Relaxed surfaces of MoO3 (Pnma)

Miller indices refer to the conventional cell with roughly a = 6.2 Å, b = 3.7 Å, c = 8.6 Å. A slab's termination, or an adsorbate's site, needn't be the most stable one. Unless it was free, the lattice is the bulk crystal's, which may come from another functional.

A (101) slab (12 Mo and 36 O atoms), relaxed in r2SCAN+U:
48
Lattice="3.6964 0 0 0 10.5892 0 0 0 30.7648" pbc="T T F"
O 2.772 0.65 7.467
O 2.772 4.325 8.156
O 2.772 8.823 8.597
Mo 2.772 10.469 8.955
O 0.924 0.116 9.599
O 2.772 2.275 9.827
Mo 2.772 3.979 9.786
O 0.924 4.508 10.211
O 2.772 6.197 10.463
Mo 0.924 6.563 11.039
O 0.924 8.273 11.065
O 2.772 10.302 11.288
Mo 0.924 0.024 11.829
O 0.924 1.693 11.901
O 2.772 3.978 12.279
O 0.924 6.102 12.637
O 2.772 7.935 13.32
O 0.924 10.14 13.494
O 2.772 1.834 13.861
Mo 2.772 3.505 13.935
O 0.924 3.755 14.509
O 2.772 5.729 14.795
Mo 2.772 7.445 14.924
O 0.924 7.906 15.332
O 2.772 9.716 15.433
Mo 0.924 10.177 15.84
O 0.924 1.304 15.97
O 2.772 3.277 16.255
Mo 0.924 3.527 16.83
O 0.924 5.199 16.904
O 2.772 7.482 17.271
O 0.924 9.687 17.445
O 2.772 0.931 18.128
O 0.924 3.054 18.486
O 2.772 5.34 18.864
Mo 2.772 7.008 18.936
O 0.924 7.32 19.477
Mo 2.772 0.469 19.726
O 2.772 9.349 19.7
O 0.924 0.836 20.302
O 2.772 2.524 20.554
O 0.924 4.758 20.938
Mo 0.924 3.054 20.979
O 2.772 6.917 21.166
Mo 0.924 7.153 21.81
O 0.924 8.799 22.168
O 0.924 2.707 22.609
O 0.924 6.383 23.297

A (100) slab (8 Mo and 24 O atoms), relaxed in r2SCAN+U with the first 16 atoms held:
32
Lattice="3.6964 0 0 0 8.6542 0 0 0 28.301" pbc="T T F"
Mo 2.772 0.823 11.438
O 0.924 3.818 11.774
O 0.924 6.477 11.858
O 0.924 0.696 12.05
O 2.772 7.958 13.2
O 2.772 2.177 13.392
O 2.772 4.836 13.476
Mo 0.924 7.832 13.812
Mo 2.772 3.505 14.489
O 0.924 0.509 14.825
O 0.924 6.505 14.909
O 0.924 3.631 15.101
O 2.772 5.023 16.251
O 2.772 2.15 16.443
O 2.772 8.145 16.527
Mo 0.924 5.15 16.863
O 2.772 4.726 7.003
O 2.772 2.147 7.618
Mo 2.772 3.675 8.304
O 0.924 3.947 8.961
O 2.772 5.194 10.111
O 2.772 8.237 10.307
O 2.772 2.227 10.457
Mo 0.924 5.137 10.774
Mo 2.772 0.81 17.527
O 0.924 6.554 17.844
O 0.924 3.909 17.994
O 0.924 0.867 18.19
O 2.772 8.274 19.34
Mo 0.924 8.002 19.997
O 0.924 6.475 20.683
O 0.924 0.399 21.298

A (001) slab (8 Mo and 24 O atoms), relaxed in r2SCAN+U:
32
Lattice="3.6964 0 0 0 6.102 0 0 0 31.9164" pbc="T T F"
O 0.924 2.582 6.72
O 0.924 5.154 7.449
Mo 0.924 3.592 8.051
O 2.772 3.421 8.732
O 2.772 0.6 9.081
O 0.924 2.41 10.049
Mo 2.772 1.799 10.241
O 2.772 3.944 11.579
O 2.772 0.858 11.691
Mo 2.772 4.971 12.961
O 0.924 5.579 13.09
O 0.924 2.238 13.292
O 2.772 3.919 14.264
O 2.772 0.613 14.506
Mo 0.924 1.229 14.626
O 0.924 2.326 15.953
O 0.924 5.377 15.963
Mo 0.924 4.28 17.291
O 2.772 3.664 17.41
O 2.772 0.868 17.653
O 0.924 5.289 18.625
O 0.924 2.528 18.827
Mo 2.772 1.92 18.955
O 2.772 3.909 20.226
O 2.772 0.893 20.337
Mo 2.772 4.85 21.675
O 0.924 5.461 21.868
O 2.772 3.651 22.835
O 2.772 0.37 23.184
Mo 0.924 0.541 23.865
O 0.924 2.103 24.467
O 0.924 5.633 25.197

A (201) slab (16 Mo and 48 O atoms), relaxed in r2SCAN+U with the first 38 atoms held:
64
Lattice="3.6964 0 0 0 18.3526 0 0 0 29.764" pbc="T T F"
Mo 2.772 12.087 11.566
O 2.772 7.697 11.746
O 0.924 3.318 11.778
O 2.772 17.141 11.945
O 0.924 12.41 12.101
Mo 0.924 7.781 12.366
Mo 2.772 0.381 12.457
O 2.772 14.105 12.722
O 0.924 9.373 12.879
O 2.772 4.844 13.045
O 0.924 0.465 13.077
Mo 0.924 14.428 13.258
O 2.772 2.309 13.85
O 0.924 6.894 13.842
O 2.772 11.459 13.859
O 0.924 16.044 13.851
Mo 2.772 3.925 14.443
O 2.772 17.887 14.624
O 0.924 13.509 14.656
O 2.772 8.979 14.822
O 0.924 4.248 14.978
Mo 0.924 17.972 15.244
Mo 2.772 10.572 15.335
O 2.772 5.943 15.6
O 0.924 1.211 15.756
O 2.772 15.034 15.922
O 0.924 10.656 15.954
Mo 0.924 6.266 16.135
O 2.772 3.297 16.736
O 0.924 7.882 16.728
O 2.772 12.499 16.727
O 0.924 17.085 16.719
Mo 2.772 14.116 17.32
O 0.924 5.347 17.533
O 2.772 9.725 17.501
O 2.772 0.817 17.699
O 0.924 14.439 17.856
Mo 0.924 9.81 18.121
O 2.772 2.717 6.881
O 2.772 0.459 8.277
O 2.772 9.616 8.308
Mo 2.772 2.126 8.445
O 2.772 6.986 8.767
O 0.924 2.56 9.006
Mo 2.772 8.485 9.544
O 2.772 4.053 9.75
O 2.772 12.968 10.143
O 0.924 8.532 10.224
Mo 0.924 4.233 10.393
O 2.772 1.3 11.019
O 0.924 5.853 10.959
O 2.772 10.471 11.03
Mo 2.772 2.397 18.199
O 2.772 15.987 18.589
O 0.924 2.665 18.813
O 0.924 11.364 18.805
Mo 0.924 16.418 19.115
O 0.924 8.758 19.428
O 0.924 18.076 19.51
O 2.772 1.979 20.326
O 0.924 15.664 20.604
Mo 0.924 1.991 21.036
O 0.924 3.422 21.899
O 0.924 0.783 22.195
